Relaxed structures from a DFT study of Cl on Te's site at the coherent twin boundary on (111) in ZnTe (F-43m)

They can include metastable forms and reference structures, such as a clean host or a free molecule. Learned potentials proposed many of the starting structures, and made any amorphous part.

A guest at one site (ClTe119Zn120, charge +1), relaxed in r2SCAN:
240
Lattice="12.9704 -7.4884 0 0 14.9769 0 0 0 35.3345" pbc="T T T"
Te 10.802 -3.75 2.631
Te 4.316 -0.005 2.633
Te 8.64 -0.005 2.632
Te 12.967 -0.007 2.633
Te 2.154 3.74 2.633
Te 6.478 3.74 2.633
Te 10.798 3.737 2.633
Te 4.316 7.484 2.631
Te 8.635 7.482 2.633
Te 12.963 7.483 2.629
Te 2.154 11.229 2.631
Te 6.477 11.233 2.633
Zn 12.963 -4.999 3.506
Zn 10.803 -1.254 3.503
Zn 6.479 -1.248 3.512
Zn 4.316 2.491 3.501
Zn 8.636 2.488 3.511
Zn 12.963 2.49 3.502
Zn 2.159 6.234 3.512
Zn 6.473 6.234 3.511
Zn 10.8 6.235 3.5
Zn 4.316 9.981 3.503
Zn 8.638 9.98 3.502
Zn 2.153 13.725 3.506
Te 12.962 -4.999 6.163
Te 10.799 -1.254 6.158
Te 6.476 -1.245 6.171
Te 4.311 2.489 6.164
Te 8.629 2.485 6.171
Te 12.961 2.488 6.157
Te 2.16 6.23 6.171
Te 6.467 6.23 6.171
Te 10.8 6.235 6.154
Te 4.314 9.979 6.158
Te 8.635 9.98 6.157
Te 2.152 13.724 6.163
Zn 8.638 -2.501 7.036
Zn 12.961 -2.501 7.033
Zn 2.154 1.243 7.04
Zn 10.8 1.241 7.035
Zn 8.639 4.987 7.025
Zn 12.959 4.984 7.032
Zn 2.153 8.73 7.036
Zn 6.475 8.731 7.035
Zn 10.796 8.731 7.032
Zn 4.315 12.474 7.033
Zn 6.462 1.249 7.062
Zn 4.313 4.971 7.062
Te 8.637 -2.502 9.703
Te 12.956 -2.498 9.701
Te 2.131 1.23 9.722
Te 10.797 1.241 9.703
Te 8.651 4.994 9.695
Te 12.957 4.979 9.699
Te 2.152 8.73 9.703
Te 6.473 8.729 9.703
Te 10.791 8.731 9.699
Te 4.315 12.469 9.701
Te 6.46 1.25 9.754
Te 4.312 4.969 9.754
Zn 12.939 -4.989 10.573
Zn 6.475 -1.268 10.58
Zn 10.794 -1.253 10.588
Zn 4.275 2.468 10.565
Zn 8.645 2.508 10.561
Zn 12.96 2.486 10.588
Zn 2.14 6.241 10.58
Zn 6.495 6.232 10.561
Zn 10.811 6.241 10.59
Zn 4.312 9.974 10.588
Zn 8.634 9.98 10.588
Zn 2.149 13.699 10.573
Te 8.643 -4.97 13.237
Te 12.965 -5.018 13.221
Te 6.47 -1.206 13.229
Te 10.813 -1.25 13.237
Cl 4.127 2.382 13.16
Te 8.674 2.466 13.22
Te 2.191 6.205 13.229
Te 10.797 6.233 13.238
Te 6.474 6.278 13.22
Te 0.018 9.969 13.237
Te 4.325 9.989 13.237
Te 2.137 13.736 13.221
Zn 6.475 -3.722 14.13
Zn 10.814 -3.74 14.131
Zn 4.283 -0.042 14.115
Zn 2.106 3.73 14.115
Zn 10.84 3.738 14.133
Zn 0.014 7.468 14.13
Zn 8.658 7.518 14.133
Zn 12.948 7.475 14.141
Zn 2.169 11.234 14.131
Zn 8.655 -0.025 14.153
Zn 4.306 7.507 14.153
Zn 6.855 3.958 14.276
Te 4.325 0.041 16.738
Te 2.198 3.725 16.738
Te 6.492 -3.731 16.768
Te 10.821 -3.747 16.769
Te 8.666 -0.006 16.78
Te 6.48 3.741 16.812
Te 10.815 3.742 16.772
Te 0.016 7.487 16.768
Te 4.328 7.507 16.78
Te 8.649 7.494 16.772
Te 2.166 11.244 16.769
Te -0.001 14.976 16.775
Zn 4.329 -2.478 17.639
Zn 0.019 4.987 17.639
Zn 10.812 -6.238 17.669
Zn 8.66 -2.504 17.669
Zn 2.153 1.242 17.67
Zn 6.509 1.221 17.668
Zn 10.828 1.248 17.668
Zn 4.312 5.026 17.668
Zn 8.672 5.006 17.679
Zn 2.162 8.752 17.669
Zn 6.495 8.753 17.668
Zn 0.004 12.482 17.669
Te 10.813 -6.238 20.305
Te 4.329 -2.481 20.282
Te 8.656 -2.496 20.304
Te 6.49 1.25 20.3
Te 10.818 1.248 20.303
Te 2.166 1.25 20.301
Te 0.017 4.989 20.282
Te 4.327 4.995 20.3
Te 8.653 4.995 20.309
Te 2.167 8.743 20.304
Te 6.49 8.744 20.303
Te 0.004 12.482 20.305
Zn 8.653 -4.99 21.196
Zn 10.824 -1.252 21.183
Zn 2.167 -1.248 21.19
Zn 6.492 -1.249 21.19
Zn 0.003 2.5 21.19
Zn 4.327 2.497 21.19
Zn 8.656 2.495 21.19
Zn 2.165 6.246 21.19
Zn 6.489 6.248 21.19
Zn 10.817 6.245 21.197
Zn 0.005 9.988 21.196
Zn 4.328 9.999 21.183
Te 8.65 -4.991 23.833
Te 2.166 -1.246 23.828
Te 6.489 -1.247 23.828
Te 10.816 -1.25 23.823
Te 0.004 2.498 23.828
Te 4.327 2.498 23.828
Te 8.65 2.496 23.828
Te 2.165 6.242 23.828
Te 6.487 6.242 23.828
Te 10.812 6.242 23.833
Te 0.003 9.986 23.833
Te 4.326 9.991 23.823
Zn 6.487 -3.743 24.722
Zn 10.813 -3.743 24.723
Zn 0.004 0.002 24.722
Zn 4.327 0.001 24.721
Zn 8.653 -0.001 24.717
Zn 2.165 3.746 24.721
Zn 6.488 3.746 24.721
Zn 10.811 3.745 24.723
Zn 0.003 7.489 24.722
Zn 4.326 7.494 24.717
Zn 8.649 7.49 24.723
Zn 2.165 11.235 24.723
Te 6.486 -3.744 27.374
Te 10.81 -3.744 27.374
Te 0.001 0 27.373
Te 4.325 0 27.373
Te 8.649 -0.001 27.37
Te 2.163 3.744 27.373
Te 6.486 3.744 27.373
Te 10.809 3.744 27.375
Te 0.001 7.488 27.374
Te 4.324 7.49 27.37
Te 8.647 7.488 27.375
Te 2.163 11.233 27.374
Zn 8.647 -4.992 28.261
Zn 2.163 -1.248 28.262
Zn 6.487 -1.248 28.26
Zn 10.809 -1.248 28.262
Zn 0.001 2.496 28.262
Zn 4.324 2.496 28.261
Zn 8.647 2.495 28.261
Zn 2.163 6.241 28.26
Zn 6.485 6.241 28.261
Zn 10.809 6.24 28.262
Zn 0.001 9.984 28.261
Zn 4.324 9.985 28.262
Te 12.968 -4.994 30.906
Te 6.483 -1.249 30.905
Te 10.807 -1.25 30.906
Te 4.321 2.495 30.905
Te 8.645 2.494 30.905
Te 12.968 2.494 30.906
Te 2.16 6.239 30.905
Te 6.483 6.239 30.905
Te 10.806 6.239 30.906
Te 4.321 9.983 30.906
Te 8.645 9.983 30.906
Te 2.159 13.727 30.906
Zn 8.645 -2.498 31.786
Zn 12.969 -2.498 31.785
Zn 2.16 1.246 31.786
Zn 6.483 1.246 31.786
Zn 10.807 1.246 31.787
Zn 4.321 4.99 31.786
Zn 8.644 4.99 31.785
Zn 12.968 4.99 31.786
Zn 2.16 8.735 31.786
Zn 6.483 8.735 31.787
Zn 10.806 8.735 31.786
Zn 4.321 12.479 31.785
Te 8.643 -2.499 34.436
Te 12.966 -2.5 34.435
Te 2.157 1.245 34.435
Te 6.48 1.245 34.436
Te 10.805 1.244 34.437
Te 4.319 4.989 34.436
Te 8.642 4.989 34.435
Te 12.964 4.988 34.436
Te 2.157 8.734 34.436
Te 6.48 8.735 34.437
Te 10.802 8.732 34.436
Te 4.319 12.478 34.435
Zn 10.804 -3.748 35.312
Zn 4.319 -0.003 35.313
Zn 8.642 -0.003 35.312
Zn 12.967 -0.005 35.314
Zn 2.157 3.741 35.313
Zn 6.48 3.741 35.313
Zn 10.802 3.739 35.314
Zn 4.319 7.485 35.312
Zn 8.64 7.484 35.314
Zn 12.965 7.485 35.311
Zn 2.156 11.23 35.312
Zn 6.48 11.232 35.314

A guest at one site (ClTe119Zn120, charge +1), relaxed in r2SCAN:
240
Lattice="12.9704 -7.4884 0 0 14.9769 0 0 0 35.3345" pbc="T T T"
Te 10.818 -3.786 2.623
Te 6.477 -3.739 2.629
Te 4.282 0.013 2.624
Te 8.647 0.001 2.634
Te 2.153 3.702 2.623
Te 6.494 3.749 2.629
Te 10.841 3.775 2.624
Te 0.001 7.479 2.629
Te 4.324 7.489 2.634
Te 8.69 7.501 2.624
Te 2.13 11.262 2.624
Cl 0 -0.001 2.856
Zn 8.632 -4.984 3.53
Zn 10.813 -1.266 3.52
Zn 6.468 -1.242 3.52
Zn 4.34 2.505 3.53
Zn 8.661 2.509 3.52
Zn 2.159 6.223 3.52
Zn 6.504 6.247 3.52
Zn 0 9.967 3.53
Zn 4.31 9.997 3.52
Zn 2.18 -1.259 3.57
Zn 0 2.521 3.571
Zn 10.793 6.231 3.57
Te 8.641 -4.988 6.164
Te 10.807 -1.255 6.158
Te 2.141 -1.236 6.178
Te 6.48 -1.242 6.158
Te 0 2.471 6.178
Te 4.33 2.5 6.164
Te 8.655 2.498 6.158
Te 2.164 6.233 6.158
Te 6.491 6.246 6.158
Te 10.83 6.253 6.178
Te 0.001 9.978 6.164
Te 4.316 9.987 6.158
Zn 0 4.994 7.05
Zn 10.79 -6.229 7.079
Zn 4.325 -2.497 7.05
Zn 8.641 -2.492 7.059
Zn 10.809 1.241 7.059
Zn 2.182 1.259 7.079
Zn 6.492 1.252 7.059
Zn 4.33 4.997 7.059
Zn 8.646 4.992 7.05
Zn 2.162 8.73 7.059
Zn 6.479 8.74 7.059
Zn 0 12.459 7.079
Te 10.806 -6.239 9.717
Te 4.32 -2.494 9.698
Te 8.644 -2.495 9.704
Te 2.165 1.25 9.717
Te 10.809 1.245 9.704
Te 6.488 1.25 9.704
Te 0 4.989 9.698
Te 4.327 4.994 9.704
Te 8.651 4.994 9.698
Te 2.162 8.734 9.704
Te 6.483 8.739 9.704
Te 0 12.478 9.717
Zn 8.641 -4.988 10.602
Zn 10.809 -1.251 10.596
Zn 2.164 -1.249 10.604
Zn 6.483 -1.246 10.596
Zn 0 2.499 10.604
Zn 4.33 2.5 10.601
Zn 8.65 2.498 10.596
Zn 2.162 6.237 10.596
Zn 6.488 6.242 10.596
Zn 10.806 6.239 10.604
Zn 0 9.977 10.602
Zn 4.321 9.986 10.596
Te 8.646 -4.991 13.238
Te 2.163 -1.248 13.24
Te 6.484 -1.248 13.234
Te 10.809 -1.249 13.234
Te 0 2.497 13.24
Te 4.325 2.497 13.238
Te 8.648 2.497 13.234
Te 2.162 6.239 13.234
Te 6.487 6.241 13.234
Te 10.808 6.24 13.24
Te 0 9.983 13.238
Te 4.323 9.986 13.234
Zn 6.484 -3.743 14.122
Zn 10.808 -3.743 14.123
Zn 0 0 14.123
Zn 4.325 0.001 14.123
Zn 8.647 0 14.118
Zn 2.163 3.745 14.123
Zn 6.487 3.745 14.122
Zn 10.809 3.743 14.123
Zn 0 7.486 14.122
Zn 4.324 7.489 14.118
Zn 8.646 7.489 14.123
Zn 2.162 11.231 14.123
Te 6.485 -3.744 16.764
Te 10.809 -3.744 16.765
Te 0 0 16.765
Te 4.324 0 16.765
Te 8.647 0 16.761
Te 2.162 3.744 16.765
Te 6.486 3.745 16.764
Te 10.809 3.744 16.765
Te 0 7.488 16.764
Te 4.324 7.489 16.761
Te 8.647 7.489 16.765
Te 2.162 11.232 16.765
Zn 10.809 -6.24 17.647
Zn 4.323 -2.496 17.647
Zn 8.646 -2.495 17.646
Zn 2.162 1.248 17.647
Zn 6.486 1.248 17.646
Zn 10.809 1.247 17.646
Zn 0 4.992 17.647
Zn 4.324 4.993 17.646
Zn 8.647 4.993 17.647
Zn 2.162 8.736 17.646
Zn 6.484 8.737 17.646
Zn 0 12.48 17.647
Te 10.809 -6.24 20.293
Te 4.323 -2.496 20.293
Te 8.647 -2.496 20.292
Te 2.162 1.248 20.293
Te 6.486 1.248 20.292
Te 10.809 1.248 20.292
Te 0 4.992 20.293
Te 4.324 4.993 20.292
Te 8.647 4.992 20.293
Te 2.162 8.736 20.292
Te 6.485 8.737 20.292
Te 0 12.481 20.293
Zn 8.647 -4.992 21.171
Zn 2.162 -1.248 21.171
Zn 6.485 -1.248 21.171
Zn 10.809 -1.248 21.171
Zn 0 2.496 21.171
Zn 4.324 2.496 21.171
Zn 8.647 2.496 21.171
Zn 2.162 6.24 21.171
Zn 6.486 6.241 21.171
Zn 10.809 6.24 21.171
Zn 0 9.984 21.171
Zn 4.323 9.985 21.171
Te 8.647 -4.992 23.821
Te 2.162 -1.248 23.821
Te 6.485 -1.248 23.82
Te 10.809 -1.248 23.82
Te 0 2.496 23.821
Te 4.324 2.496 23.821
Te 8.647 2.496 23.82
Te 2.162 6.24 23.82
Te 6.486 6.24 23.82
Te 10.809 6.24 23.821
Te 0 9.985 23.821
Te 4.324 9.985 23.82
Zn 6.485 -3.744 24.701
Zn 10.809 -3.744 24.701
Zn 0 0 24.7
Zn 4.324 0 24.701
Zn 8.647 0 24.7
Zn 2.162 3.744 24.701
Zn 6.485 3.744 24.701
Zn 10.809 3.744 24.702
Zn 0 7.488 24.701
Zn 4.324 7.488 24.7
Zn 8.647 7.489 24.702
Zn 2.162 11.233 24.702
Te 6.485 -3.744 27.365
Te 10.809 -3.743 27.366
Te 0 0 27.365
Te 4.325 0 27.366
Te 8.647 0 27.363
Te 2.162 3.745 27.366
Te 6.486 3.745 27.365
Te 10.808 3.744 27.366
Te 0 7.488 27.365
Te 4.324 7.489 27.363
Te 8.647 7.488 27.366
Te 2.163 11.232 27.366
Zn 8.647 -4.992 28.239
Zn 2.162 -1.248 28.239
Zn 6.487 -1.248 28.242
Zn 10.808 -1.246 28.242
Zn 0 2.496 28.239
Zn 4.324 2.497 28.239
Zn 8.646 2.495 28.242
Zn 2.163 6.242 28.242
Zn 6.484 6.24 28.242
Zn 10.809 6.241 28.239
Zn 0 9.984 28.24
Zn 4.325 9.983 28.242
Te 8.642 -4.989 30.896
Te 2.164 -1.249 30.898
Te 6.489 -1.248 30.897
Te 10.808 -1.245 30.897
Te 0 2.498 30.898
Te 4.329 2.499 30.896
Te 8.645 2.494 30.897
Te 2.163 6.244 30.897
Te 6.482 6.24 30.897
Te 10.807 6.24 30.898
Te 0 9.979 30.896
Te 4.326 9.982 30.897
Zn 10.802 -6.236 31.749
Zn 2.169 1.252 31.749
Zn 0 12.473 31.75
Zn 4.329 -2.499 31.762
Zn 8.651 -2.494 31.775
Zn 6.486 1.244 31.775
Zn 10.806 1.25 31.775
Zn 0 4.999 31.762
Zn 4.321 4.995 31.775
Zn 8.642 4.989 31.762
Zn 2.166 8.738 31.775
Zn 6.485 8.733 31.775
Te 10.774 -6.22 34.429
Te 4.338 -2.504 34.42
Te 8.651 -2.495 34.433
Te 6.485 1.245 34.433
Te 2.198 1.269 34.429
Te 10.806 1.25 34.433
Te 0 5.009 34.42
Te 4.321 4.994 34.433
Te 8.633 4.985 34.42
Te 2.165 8.739 34.433
Te 6.486 8.733 34.433
Te 0 12.44 34.429
Zn 0.001 0 34.882
Zn 6.497 -3.751 35.317
Zn 10.822 -3.712 35.311
Zn 4.346 -0.027 35.311
Zn 8.647 0 35.321
Zn 6.474 3.738 35.317
Zn 10.775 3.739 35.311
Zn 2.149 3.777 35.311
Zn 0 7.502 35.317
Zn 4.324 7.489 35.321
Zn 8.626 7.462 35.311
Zn 2.197 11.228 35.311

A guest at one site (ClTe119Zn120, charge +1), relaxed in r2SCAN:
240
Lattice="12.9704 -7.4884 0 0 14.9769 0 0 0 35.3345" pbc="T T T"
Te 10.821 -3.79 2.623
Te 4.324 0.022 2.614
Te 8.646 -0.026 2.63
Te 12.964 -0.007 2.629
Cl 0.197 0.113 2.559
Te 2.181 3.734 2.614
Te 6.492 3.748 2.63
Te 10.815 3.703 2.612
Te 4.301 7.501 2.63
Te 8.614 7.515 2.612
Te 6.476 11.231 2.629
Te 2.128 11.266 2.623
Zn 8.635 -4.971 3.545
Zn 6.475 -1.257 3.524
Zn 10.815 -1.273 3.523
Zn 2.21 -1.233 3.508
Zn 0.037 2.532 3.509
Zn 4.341 2.506 3.532
Zn 8.631 2.463 3.525
Zn 2.149 6.236 3.524
Zn 6.448 6.243 3.525
Zn 0.013 9.964 3.545
Zn 4.305 10.003 3.523
Zn 10.43 6.022 3.67
Te 12.965 -5.036 6.132
Te 2.121 13.746 6.132
Te 10.797 -1.264 6.16
Te 6.468 -1.248 6.161
Te 4.32 2.494 6.166
Te 8.641 2.488 6.164
Te 12.961 2.476 6.172
Te 2.153 6.226 6.161
Te 6.475 6.24 6.164
Te 10.81 6.241 6.205
Te 4.303 9.983 6.16
Te 8.624 9.987 6.172
Zn 12.961 -2.516 7.037
Zn 4.301 12.483 7.037
Zn 10.781 -6.215 7.066
Zn 8.629 -2.493 7.066
Zn 6.477 1.243 7.065
Zn 10.794 1.23 7.066
Zn 2.167 1.251 7.069
Zn 4.315 4.988 7.065
Zn 8.618 4.976 7.077
Zn 2.156 8.719 7.066
Zn 6.462 8.734 7.066
Zn 0.008 12.445 7.066
Te 8.633 -2.5 9.71
Te 12.96 -2.511 9.689
Te 2.153 1.243 9.709
Te 6.476 1.243 9.71
Te 10.799 1.239 9.71
Te 4.314 4.987 9.71
Te 8.635 4.985 9.716
Te 12.962 4.986 9.707
Te 2.152 8.727 9.71
Te 6.473 8.733 9.71
Te 10.799 8.733 9.707
Te 4.305 12.48 9.689
Zn 12.962 -4.997 10.604
Zn 6.468 -1.254 10.597
Zn 10.802 -1.26 10.597
Zn 4.317 2.492 10.604
Zn 8.638 2.485 10.606
Zn 12.961 2.487 10.602
Zn 2.147 6.229 10.598
Zn 6.471 6.238 10.606
Zn 10.798 6.235 10.601
Zn 4.31 9.985 10.597
Zn 8.634 9.982 10.602
Zn 2.154 13.724 10.604
Te 12.963 -4.997 13.239
Te 6.475 -1.254 13.236
Te 10.803 -1.254 13.236
Te 4.316 2.492 13.241
Te 8.639 2.491 13.242
Te 12.963 2.492 13.239
Te 2.151 6.235 13.236
Te 6.477 6.236 13.242
Te 10.801 6.236 13.238
Te 4.315 9.983 13.235
Te 8.64 9.98 13.239
Te 2.154 13.725 13.239
Zn 10.801 -3.748 14.126
Zn 4.317 -0.004 14.127
Zn 8.639 -0.008 14.122
Zn 12.962 -0.005 14.126
Zn 2.154 3.741 14.127
Zn 6.477 3.74 14.128
Zn 10.801 3.74 14.126
Zn 4.313 7.486 14.122
Zn 8.639 7.485 14.126
Zn 12.963 7.484 14.126
Zn 2.154 11.228 14.126
Zn 6.477 11.228 14.126
Te 10.803 -3.747 16.769
Te 4.318 -0.003 16.769
Te 8.642 -0.004 16.766
Te 12.965 -0.003 16.768
Te 2.156 3.741 16.769
Te 6.48 3.741 16.77
Te 10.804 3.741 16.769
Te 4.317 7.486 16.766
Te 8.642 7.485 16.769
Te 12.965 7.485 16.768
Te 2.156 11.23 16.769
Te 6.48 11.23 16.768
Zn 8.642 -2.499 17.653
Zn 12.965 -2.499 17.652
Zn 2.157 1.245 17.652
Zn 6.481 1.244 17.653
Zn 10.803 1.245 17.651
Zn 4.318 4.99 17.653
Zn 8.642 4.989 17.653
Zn 12.965 4.99 17.653
Zn 2.156 8.734 17.653
Zn 6.479 8.733 17.651
Zn 10.804 8.734 17.652
Zn 4.318 12.478 17.652
Te 8.644 -2.497 20.299
Te 12.968 -2.498 20.298
Te 2.159 1.246 20.298
Te 6.483 1.246 20.299
Te 10.806 1.246 20.298
Te 4.321 4.991 20.299
Te 8.644 4.991 20.298
Te 12.968 4.991 20.298
Te 2.159 8.735 20.299
Te 6.482 8.735 20.298
Te 10.806 8.735 20.298
Te 4.321 12.479 20.298
Zn 12.968 -4.994 21.179
Zn 6.482 -1.25 21.18
Zn 10.807 -1.25 21.18
Zn 4.321 2.495 21.178
Zn 8.645 2.495 21.179
Zn 12.968 2.495 21.178
Zn 2.159 6.239 21.18
Zn 6.483 6.239 21.179
Zn 10.806 6.239 21.179
Zn 4.321 9.984 21.18
Zn 8.644 9.983 21.178
Zn 2.159 13.727 21.179
Te 8.648 -4.993 23.828
Te 2.162 -1.248 23.828
Te 6.485 -1.249 23.829
Te 10.81 -1.248 23.829
Te 0 2.496 23.828
Te 4.323 2.496 23.828
Te 8.648 2.497 23.828
Te 2.16 6.24 23.829
Te 6.486 6.241 23.828
Te 10.809 6.241 23.828
Te 0 9.986 23.828
Te 4.324 9.986 23.829
Zn 6.488 -3.746 24.713
Zn 10.809 -3.745 24.711
Zn 0 0 24.71
Zn 4.323 0 24.711
Zn 8.647 0 24.708
Zn 2.161 3.744 24.711
Zn 6.484 3.744 24.709
Zn 10.81 3.745 24.711
Zn 0 7.491 24.713
Zn 4.323 7.489 24.708
Zn 8.648 7.489 24.711
Zn 2.162 11.233 24.711
Te 6.494 -3.746 27.378
Te 10.813 -3.742 27.376
Te 0.003 0.002 27.375
Te 4.326 0 27.375
Te 8.65 0.001 27.37
Te 2.163 3.746 27.375
Te 6.485 3.744 27.372
Te 10.812 3.748 27.376
Te 0.003 7.498 27.378
Te 4.326 7.49 27.37
Te 8.652 7.49 27.376
Te 2.166 11.235 27.376
Zn 6.49 -1.248 28.249
Zn 10.812 -1.244 28.249
Zn 8.649 2.497 28.246
Zn 2.164 6.244 28.249
Zn 6.487 6.242 28.246
Zn 4.329 9.986 28.249
Zn 8.657 -4.994 28.262
Zn 2.164 -1.247 28.254
Zn 0.002 2.497 28.254
Zn 4.324 2.496 28.254
Zn 10.814 6.243 28.255
Zn 0.004 9.994 28.262
Te 8.665 -4.997 30.922
Te 2.167 -1.246 30.912
Te 6.493 -1.248 30.903
Te 10.814 -1.242 30.903
Te 0.005 2.5 30.912
Te 4.325 2.497 30.91
Te 8.651 2.497 30.899
Te 2.166 6.247 30.903
Te 6.488 6.244 30.899
Te 10.814 6.244 30.914
Te 0.006 10.003 30.921
Te 4.331 9.986 30.903
Zn 10.829 -6.246 31.801
Zn 4.333 -2.496 31.773
Zn 8.656 -2.494 31.777
Zn 2.163 1.249 31.778
Zn 6.491 1.248 31.772
Zn 10.814 1.254 31.775
Zn 0.005 5.001 31.773
Zn 4.327 4.997 31.772
Zn 8.647 4.992 31.764
Zn 2.168 8.743 31.777
Zn 6.493 8.738 31.775
Zn 0.006 12.501 31.801
Te 4.334 -2.498 34.43
Te 8.654 -2.493 34.433
Te 2.189 1.264 34.45
Te 6.499 1.25 34.429
Te 10.815 1.253 34.433
Te 0.003 5.003 34.43
Te 4.332 5.003 34.429
Te 8.638 4.987 34.422
Te 2.168 8.741 34.433
Te 6.493 8.739 34.433
Te 10.829 -6.244 34.482
Te 0.007 12.501 34.482
Zn 6.496 -3.743 35.313
Zn 10.815 -3.727 35.306
Zn 0.045 0.026 35.282
Zn 4.35 -0.007 35.298
Zn 8.655 0.002 35.315
Zn 6.478 3.74 35.315
Zn 2.169 3.771 35.298
Zn 10.794 3.75 35.285
Zn 0.007 7.498 35.312
Zn 4.329 7.495 35.315
Zn 8.645 7.473 35.285
Zn 2.18 11.23 35.306
